Relaxed structures: I41/amd YVO4(100) on R-3m RbHoS2(0001)

2 cells of YVO4(100) on 6 of RbHoS2(0001), with [010] along [1-100]; the film is strained by −1.9% and −4.0% in the plane and +1.9% along its normal. The learned potential PET-MAD placed the film on the substrate, for up to three pairs of terminations. DFT then relaxed up to 6 Å on each side of the interface, with the rest of the substrate held and the rest of the film rigid, and the same atoms of each slab alone.

The interface (18 Ho, 96 O, 18 Rb, 36 S, 24 V and 24 Y atoms), relaxed in r2SCAN+rVV10:
216
Lattice="-6.0337 -3.4836 0 6.0337 -10.4507 0 0 0 60.48" pbc="T T F"
Rb 1.987 -10.465 7.599
Rb -0.024 -6.981 7.599
Rb -2.035 -3.498 7.599
S 0.001 -11.609 9.678
S 4.013 -11.615 9.655
S -2.011 -8.125 9.678
S 2.002 -8.131 9.655
S -4.022 -4.642 9.678
S -0.009 -4.648 9.655
Ho 4.033 -9.284 11.124
Ho 2.021 -5.801 11.124
Ho 0.01 -2.317 11.124
Ho 1.989 -12.784 11.162
Ho -0.022 -9.3 11.162
Ho -2.034 -5.817 11.162
S 6.018 -10.457 12.637
S 2.022 -10.442 12.638
S 0.01 -6.958 12.638
S 4.006 -6.974 12.637
S -2.001 -3.474 12.638
S 1.995 -3.49 12.637
Rb 0 -11.612 14.951
Rb -2.011 -8.128 14.951
Rb 2.011 -8.128 14.951
Rb -4.022 -4.645 14.951
Rb 0 -4.645 14.951
Rb -2.011 -1.161 14.951
S 0 -9.29 17.289
S 4.022 -9.29 17.289
S -2.011 -5.806 17.289
S 2.011 -5.806 17.289
S -4.022 -2.322 17.289
S 0 -2.322 17.289
Ho 2.011 -10.451 18.753
Ho 0 -6.967 18.753
Ho 4.022 -6.967 18.753
Ho -2.011 -3.484 18.753
Ho 2.011 -3.484 18.753
Ho 0 0 18.753
S 0 -11.612 20.218
S -2.011 -8.128 20.218
S 2.011 -8.128 20.218
S -4.022 -4.645 20.218
S 0 -4.645 20.218
S -2.011 -1.161 20.218
Rb 0 -9.29 22.556
Rb 4.022 -9.29 22.556
Rb -2.011 -5.806 22.556
Rb 2.011 -5.806 22.556
Rb -4.022 -2.322 22.556
Rb 0 -2.322 22.556
S 0.006 -13.923 24.892
S 1.995 -10.458 24.889
S -2.001 -10.448 24.89
S -4.017 -6.961 24.881
S -0.012 -6.976 24.877
S -2.029 -3.486 24.879
Ho 0.011 -4.635 26.339
Ho -0.013 -11.617 26.405
Ho -2.032 -8.143 26.38
Ho 2.02 -8.119 26.359
Ho -4.048 -4.649 26.384
Ho -2.002 -1.155 26.362
S -0.001 -9.267 27.826
S 4.016 -9.29 27.785
S -2.009 -5.806 27.781
S 1.994 -5.807 27.807
S -4.007 -2.326 27.833
S -0.013 -2.333 27.802
Rb -0.063 -6.893 29.95
Rb 2.032 -10.408 29.976
Rb -1.973 -3.588 29.963
O 0.514 -11.526 32.198
O 3.266 -8.898 32.199
O -2.334 -6.2 32.153
O 0.101 -3.762 32.16
O 3.238 -11.573 33.118
O 0.547 -8.84 33.113
O 2.416 -5.074 33.236
O -4.657 -4.892 33.23
V 0.035 -10.468 33.393
V 3.753 -9.947 33.398
O 0.164 -6.343 33.377
V -2.975 -5.245 33.361
V 0.734 -4.721 33.366
O -2.406 -3.623 33.37
Y 1.543 -13.031 33.595
O -1.647 -10.175 33.555
O 5.435 -10.242 33.555
Y -1.526 -7.84 33.606
Y 2.245 -7.386 33.599
Y -0.717 -2.124 33.601
O 0.67 -11.205 34.795
O 3.119 -9.207 34.799
O -2.563 -6.1 34.78
O 0.319 -3.862 34.782
O -1.245 -8.133 35.776
O 2.058 -7.024 35.773
O -4.297 -2.935 35.771
O -0.995 -1.826 35.775
Y 0.749 -11.693 37.105
O 2.885 -11.046 37.149
O -1.347 -10.673 37.057
O 5.142 -9.736 37.057
O 0.909 -9.364 37.149
V -0.757 -9.085 37.11
Y 3.045 -8.716 37.107
Y -2.27 -6.468 37.106
V 1.539 -6.095 37.11
O -0.13 -5.812 37.112
O -4.373 -5.447 37.09
O 2.133 -4.511 37.09
O -2.11 -4.147 37.111
V -3.779 -3.863 37.109
Y 0.029 -3.491 37.105
V -1.483 -0.874 37.11
O -1.294 -8.204 38.44
O 2.072 -6.979 38.441
O -4.311 -2.979 38.44
O -0.945 -1.754 38.441
O 0.555 -11.34 39.377
O 3.238 -9.072 39.376
O -2.462 -6.114 39.377
O 0.222 -3.846 39.376
O 3.195 -11.54 40.714
V 0.02 -10.454 40.718
O 5.441 -10.258 40.723
O -1.647 -10.152 40.721
V 3.772 -9.957 40.718
O 0.598 -8.871 40.715
Y -1.485 -7.826 40.718
Y 2.26 -7.359 40.719
O 0.178 -6.314 40.714
V -2.997 -5.228 40.718
O 2.424 -5.033 40.723
O -4.664 -4.926 40.721
V 0.756 -4.731 40.718
O -2.419 -3.646 40.715
Y -4.501 -2.6 40.718
Y -0.756 -2.134 40.719
O 0.563 -11.333 42.061
O 3.231 -9.075 42.06
O -2.453 -6.108 42.061
O 0.214 -3.85 42.06
O -1.287 -8.201 42.996
O 2.064 -6.985 42.997
O -4.304 -2.975 42.996
O -0.953 -1.76 42.997
Y 0.752 -11.713 44.339
O 2.878 -11.023 44.341
O -1.331 -10.669 44.335
O 5.123 -9.742 44.336
O 0.915 -9.387 44.343
V -0.753 -9.086 44.339
Y 3.041 -8.697 44.338
Y -2.265 -6.488 44.339
V 1.529 -6.099 44.339
O -0.139 -5.797 44.341
O -4.348 -5.444 44.335
O 2.107 -4.517 44.336
O -2.101 -4.162 44.343
V -3.77 -3.86 44.339
Y 0.024 -3.471 44.338
V -1.488 -0.874 44.339
O -1.294 -8.204 45.681
O 2.072 -6.979 45.682
O -4.311 -2.979 45.681
O -0.945 -1.754 45.682
O 0.555 -11.34 46.617
O 3.238 -9.072 46.617
O -2.462 -6.114 46.617
O 0.222 -3.846 46.617
O 3.18 -11.548 47.942
V 0.028 -10.447 47.943
O -1.638 -10.172 47.938
O 5.433 -10.241 47.938
V 3.766 -9.964 47.942
O 0.615 -8.864 47.943
O 0.163 -6.322 47.942
V -2.989 -5.222 47.943
O 2.416 -5.015 47.938
O -4.655 -4.946 47.938
V 0.749 -4.739 47.942
O -2.402 -3.639 47.943
Y -1.482 -7.839 47.974
Y 2.259 -7.346 47.975
Y -4.498 -2.614 47.974
Y -0.758 -2.121 47.975
O 0.551 -11.354 49.279
O 3.244 -9.057 49.277
O -2.466 -6.129 49.279
O 0.228 -3.832 49.277
O -1.263 -8.228 50.246
O 2.036 -6.965 50.248
O -4.279 -3.002 50.246
O -0.98 -1.739 50.248
Y 0.757 -11.727 51.486
Y 3.03 -8.696 51.486
Y -2.26 -6.501 51.486
Y 0.013 -3.47 51.486
O 2.881 -11.017 51.712
O -1.326 -10.697 51.71
O 5.113 -9.724 51.719
O 0.91 -9.407 51.713
V -0.773 -9.073 51.659
V 1.546 -6.123 51.663
O -0.136 -5.791 51.712
O -4.342 -5.471 51.71
O 2.096 -4.499 51.719
O -2.107 -4.182 51.713
V -3.79 -3.848 51.659
V -1.471 -0.898 51.663
O -1.344 -8.088 52.858
O 2.116 -7.111 52.861
O -4.361 -2.862 52.858
O -0.901 -1.886 52.861

The strained slab of I41/amd YVO4(100) alone (96 O, 24 V and 24 Y atoms), relaxed in r2SCAN+rVV10:
144
Lattice="-6.0337 -3.4836 0 6.0337 -10.4507 0 0 0 34.56" pbc="T T F"
O 0.605 -11.459 6.945
O 3.191 -8.95 6.946
O -2.421 -6.238 6.945
O 0.183 -3.72 6.947
O 3.196 -11.558 8.104
V 0.043 -10.473 8.148
O 5.438 -10.267 8.111
O -1.643 -10.141 8.109
O 0.599 -8.849 8.1
O 0.184 -6.334 8.085
V -2.974 -5.247 8.148
O 2.422 -5.037 8.132
O -4.66 -4.92 8.129
O -2.422 -3.622 8.081
V 3.753 -9.934 8.151
V 0.736 -4.709 8.151
Y 1.527 -13.047 8.316
Y -1.486 -7.82 8.316
Y 2.268 -7.36 8.317
Y -0.753 -2.137 8.317
O 0.532 -11.309 9.564
O 3.264 -9.096 9.566
O -2.47 -6.075 9.564
O 0.231 -3.88 9.566
O -1.269 -8.174 10.528
O 2.048 -7.004 10.529
O -4.285 -2.948 10.528
O -0.964 -1.776 10.528
Y 0.752 -11.694 11.832
Y 3.047 -8.707 11.833
Y -2.264 -6.468 11.832
Y 0.03 -3.482 11.833
O 2.889 -11.041 11.88
O -1.349 -10.669 11.854
O 5.147 -9.731 11.855
O 0.91 -9.361 11.881
V -0.758 -9.087 11.864
V 1.539 -6.089 11.864
O -0.128 -5.815 11.884
O -4.364 -5.444 11.853
O 2.131 -4.506 11.85
O -2.106 -4.135 11.882
V -3.774 -3.861 11.864
V -1.477 -0.863 11.864
O -1.292 -8.2 13.192
O 2.074 -6.974 13.193
O -4.309 -2.974 13.192
O -0.943 -1.749 13.193
O 0.558 -11.335 14.128
O 3.241 -9.067 14.128
O -2.459 -6.109 14.128
O 0.224 -3.842 14.128
Y 1.535 -13.046 15.47
O 3.197 -11.535 15.466
V 0.023 -10.449 15.47
O 5.443 -10.254 15.474
O -1.645 -10.147 15.472
V 3.775 -9.952 15.47
O 0.601 -8.867 15.467
Y -1.482 -7.821 15.47
Y 2.263 -7.354 15.471
O 0.18 -6.31 15.466
V -2.994 -5.224 15.47
O 2.426 -5.028 15.474
O -4.662 -4.921 15.472
V 0.758 -4.727 15.47
O -2.416 -3.641 15.467
Y -0.754 -2.129 15.471
O 0.566 -11.329 16.813
O 3.233 -9.071 16.812
O -2.451 -6.103 16.813
O 0.217 -3.845 16.812
O -1.284 -8.196 17.748
O 2.066 -6.98 17.749
O -4.301 -2.971 17.748
O -0.951 -1.755 17.749
Y 0.754 -11.709 19.091
O 2.881 -11.018 19.093
O -1.328 -10.664 19.087
O 5.126 -9.738 19.088
O 0.918 -9.383 19.095
V -0.75 -9.081 19.09
Y 3.043 -8.692 19.09
Y -2.263 -6.483 19.091
V 1.531 -6.095 19.091
O -0.136 -5.792 19.093
O -4.345 -5.439 19.087
O 2.109 -4.512 19.088
O -2.099 -4.157 19.095
V -3.767 -3.856 19.09
Y 0.026 -3.466 19.09
V -1.486 -0.869 19.091
O -1.292 -8.2 20.433
O 2.074 -6.974 20.433
O -4.309 -2.974 20.433
O -0.943 -1.749 20.433
O 0.558 -11.335 21.369
O 3.241 -9.067 21.369
O -2.459 -6.109 21.369
O 0.224 -3.842 21.369
O 3.182 -11.543 22.694
V 0.03 -10.443 22.695
O -1.636 -10.167 22.69
O 5.436 -10.236 22.69
V 3.769 -9.959 22.694
O 0.617 -8.859 22.695
Y -1.479 -7.835 22.726
Y 2.261 -7.342 22.726
O 0.165 -6.318 22.694
V -2.986 -5.217 22.695
O 2.419 -5.01 22.69
O -4.652 -4.942 22.69
V 0.752 -4.734 22.694
O -2.4 -3.634 22.695
Y -4.496 -2.609 22.726
Y -0.756 -2.116 22.726
O 0.553 -11.35 24.03
O 3.247 -9.052 24.029
O -2.463 -6.124 24.03
O 0.23 -3.827 24.029
O -1.26 -8.223 24.998
O 2.039 -6.96 25
O -4.277 -2.998 24.998
O -0.978 -1.735 25
Y 0.76 -11.722 26.238
Y 3.033 -8.691 26.238
Y -2.257 -6.497 26.238
Y 0.016 -3.466 26.238
V -0.771 -9.069 26.411
V 1.548 -6.118 26.415
V -3.787 -3.843 26.411
V -1.469 -0.893 26.415
O 2.883 -11.012 26.463
O -1.323 -10.692 26.461
O 5.115 -9.72 26.471
O 0.912 -9.402 26.465
O -0.134 -5.787 26.463
O -4.34 -5.466 26.461
O 2.099 -4.494 26.471
O -2.105 -4.177 26.465
O -1.341 -8.083 27.61
O 2.119 -7.106 27.612
O -4.358 -2.857 27.61
O -0.898 -1.881 27.612
